Relaxed structures: Fm-3m Al(111) on P-6m2 NbN(10-10)

6 cells of Al(111) on 5 of NbN(10-10), with [10-1] along [0001]; the film is strained by +2.1% and +0.9% in the plane and −1.0% along its normal. The learned potential PET-MAD placed the film on the substrate, for up to three pairs of terminations. DFT then relaxed up to 6 Å on each side of the interface, with the rest of the substrate held and the rest of the film rigid, and the same atoms of each slab alone.

The interface (Al36N25Nb25), relaxed in r2SCAN+rVV10:
86
Lattice="2.8728 0 0 0 14.7403 0 0 0 38.4" pbc="T T F"
Nb 2.872 2.946 7.09
Nb 2.872 5.895 7.09
Nb 2.872 8.843 7.09
Nb 2.872 11.791 7.09
Nb 2.872 14.739 7.09
N 1.434 1.471 7.932
N 1.434 4.419 7.932
N 1.434 7.367 7.932
N 1.434 10.315 7.932
N 1.434 13.263 7.932
Nb 2.872 1.473 9.616
Nb 2.872 4.421 9.616
Nb 2.872 7.369 9.616
Nb 2.872 10.317 9.616
Nb 2.872 13.265 9.616
N 1.434 -0.001 10.477
N 1.434 2.947 10.477
N 1.434 5.895 10.477
N 1.434 8.843 10.477
N 1.434 11.791 10.477
Nb 0 0 12.181
Nb 0 2.948 12.181
Nb 0 5.896 12.181
Nb 0 8.844 12.181
Nb 0 11.792 12.181
N 1.436 1.474 13.032
N 1.436 4.422 13.032
N 1.436 7.37 13.032
N 1.436 10.318 13.032
N 1.436 13.266 13.032
Nb 2.872 1.47 14.743
Nb 2.872 4.425 14.73
Nb 2.872 7.368 14.72
Nb 2.872 10.321 14.729
Nb 2.872 13.27 14.744
N 1.436 -0.001 15.617
N 1.436 2.96 15.583
N 1.436 5.893 15.575
N 1.436 8.848 15.571
N 1.436 11.785 15.586
Nb 2.872 0.003 17.343
Nb 2.872 2.959 17.274
Nb 2.872 5.919 17.272
Nb 2.872 8.819 17.257
Nb 2.872 11.782 17.284
N 1.435 1.536 17.993
N 1.435 7.383 17.966
N 1.435 13.214 18.009
N 1.436 4.454 18.169
N 1.436 10.254 18.154
Al 2.868 10.16 19.739
Al 1.432 2.147 19.839
Al 2.869 4.652 19.751
Al 1.431 7.256 19.841
Al 1.432 12.54 19.839
Al 2.868 14.729 20.355
Al 2.865 3.22 22.143
Al 1.43 5.635 22.11
Al 2.866 8.167 22.072
Al 1.431 10.616 22.093
Al 2.866 13.014 22.298
Al 1.43 0.842 22.366
Al 2.865 1.571 24.485
Al 1.429 4.028 24.485
Al 2.865 6.484 24.485
Al 1.429 8.941 24.485
Al 2.865 11.398 24.485
Al 1.429 13.855 24.485
Al 1.429 2.39 26.759
Al 2.865 4.847 26.759
Al 1.429 7.303 26.759
Al 2.865 9.76 26.759
Al 1.429 12.217 26.759
Al 2.865 14.674 26.759
Al 1.431 0.744 29.029
Al 2.868 3.2 29.029
Al 1.431 5.657 29.029
Al 2.868 8.114 29.029
Al 1.431 10.571 29.029
Al 2.868 13.027 29.029
Al 2.866 1.562 31.327
Al 1.429 4.018 31.327
Al 2.866 6.475 31.327
Al 1.429 8.932 31.327
Al 2.866 11.389 31.327
Al 1.429 13.845 31.327

The strained slab of Fm-3m Al(111) alone (Al36), relaxed in r2SCAN+rVV10:
36
Lattice="2.8728 0 0 0 14.7403 0 0 0 25.6" pbc="T T F"
Al 1.411 2.433 7.095
Al 2.847 4.889 7.095
Al 1.411 7.346 7.095
Al 2.847 9.803 7.095
Al 1.411 12.259 7.095
Al 2.847 14.716 7.095
Al 1.415 0.796 9.393
Al 2.852 3.253 9.393
Al 1.415 5.71 9.393
Al 2.852 8.166 9.393
Al 1.415 10.623 9.393
Al 2.852 13.08 9.393
Al 2.85 1.61 11.662
Al 1.414 4.066 11.662
Al 2.85 6.523 11.662
Al 1.414 8.98 11.662
Al 2.85 11.437 11.662
Al 1.414 13.893 11.662
Al 1.414 2.429 13.936
Al 2.85 4.885 13.936
Al 1.414 7.342 13.936
Al 2.85 9.799 13.936
Al 1.414 12.255 13.936
Al 2.85 14.712 13.936
Al 1.416 0.782 16.206
Al 2.853 3.239 16.206
Al 1.416 5.696 16.206
Al 2.853 8.152 16.206
Al 1.416 10.609 16.206
Al 2.853 13.066 16.206
Al 2.851 1.6 18.505
Al 1.414 4.057 18.505
Al 2.851 6.514 18.505
Al 1.414 8.97 18.505
Al 2.851 11.427 18.505
Al 1.414 13.884 18.505
